Relaxed structures: Fm-3m NbC(100) on P63/mmc Tm(0001)

8 cells of NbC(100) on 7 of Tm(0001), with [01-1] along [1-100]; the film is strained by −1.9% and −2.9% in the plane and +0.8% along its normal. The learned potential PET-MAD placed the film on the substrate, for up to three pairs of terminations. DFT then relaxed up to 6 Å on each side of the interface, with the rest of the substrate held and the rest of the film rigid, and the same atoms of each slab alone.

The strained slab of Fm-3m NbC(100) alone (48 C and 48 Nb atoms), relaxed in r2SCAN+rVV10:
96
Lattice="0 6.1451 0 -12.4175 -3.0725 0 0 0 25.6" pbc="T T F"
C -11.483 -2.073 7.112
C -8.379 -2.073 7.112
C -11.483 0.999 7.112
C -8.379 0.999 7.112
C -5.275 0.999 7.111
C -2.17 0.999 7.112
C -5.275 4.072 7.112
C -2.17 4.072 7.111
Nb -9.931 -0.537 7.31
Nb -6.827 -0.537 7.311
Nb -3.722 -0.537 7.31
Nb -9.931 2.536 7.31
Nb -6.827 2.536 7.311
Nb -3.722 2.536 7.31
Nb -0.618 2.536 7.31
Nb -0.618 5.608 7.31
C -9.931 -0.537 9.397
C -6.827 -0.537 9.397
C -3.723 -0.537 9.397
C -9.931 2.536 9.397
C -6.827 2.536 9.397
C -3.723 2.536 9.397
C -0.618 2.536 9.397
C -0.618 5.608 9.397
Nb -11.483 -2.073 9.473
Nb -8.379 -2.073 9.473
Nb -11.483 1 9.473
Nb -8.379 0.999 9.473
Nb -5.275 1 9.473
Nb -2.17 0.999 9.473
Nb -5.275 4.072 9.473
Nb -2.17 4.072 9.473
Nb -6.827 -0.537 11.65
C -11.483 -2.073 11.711
C -8.379 -2.073 11.711
Nb -9.931 -0.537 11.65
Nb -3.723 -0.537 11.65
C -11.483 0.999 11.711
C -8.379 0.999 11.711
C -5.275 0.999 11.711
C -2.17 0.999 11.711
Nb -9.931 2.536 11.65
Nb -6.827 2.536 11.65
Nb -3.722 2.536 11.65
Nb -0.618 2.536 11.65
C -5.275 4.072 11.711
C -2.17 4.072 11.711
Nb -0.618 5.608 11.65
Nb -11.483 -2.073 13.939
Nb -8.379 -2.073 13.939
C -9.931 -0.537 13.939
C -6.827 -0.537 13.939
C -3.722 -0.537 13.939
Nb -11.483 0.999 13.939
Nb -8.379 0.999 13.939
Nb -5.275 1 13.939
Nb -2.17 1 13.939
C -9.931 2.536 13.939
C -6.827 2.536 13.939
C -3.722 2.536 13.939
C -0.618 2.536 13.939
Nb -5.275 4.072 13.939
Nb -2.17 4.072 13.939
C -0.618 5.608 13.939
Nb -9.932 -0.537 16.145
Nb -6.828 -0.537 16.145
Nb -3.723 -0.537 16.145
Nb -9.932 2.535 16.145
Nb -6.828 2.535 16.145
Nb -3.723 2.535 16.145
Nb -0.619 2.535 16.145
Nb -0.619 5.608 16.145
C -11.484 -2.074 16.207
C -8.38 -2.074 16.207
C -11.484 0.999 16.207
C -8.38 0.999 16.207
C -5.275 0.999 16.207
C -2.171 0.999 16.207
C -5.275 4.071 16.207
C -2.171 4.071 16.207
Nb -11.481 -2.071 18.296
Nb -8.377 -2.071 18.296
Nb -11.481 1.001 18.296
Nb -8.377 1.001 18.296
Nb -5.272 1.001 18.296
Nb -2.168 1.001 18.296
Nb -5.272 4.074 18.296
Nb -2.168 4.074 18.296
C -9.929 -0.536 18.534
C -6.825 -0.536 18.534
C -3.72 -0.536 18.534
C -9.929 2.537 18.534
C -6.825 2.537 18.534
C -3.72 2.537 18.534
C -0.616 2.537 18.534
C -0.616 5.609 18.534
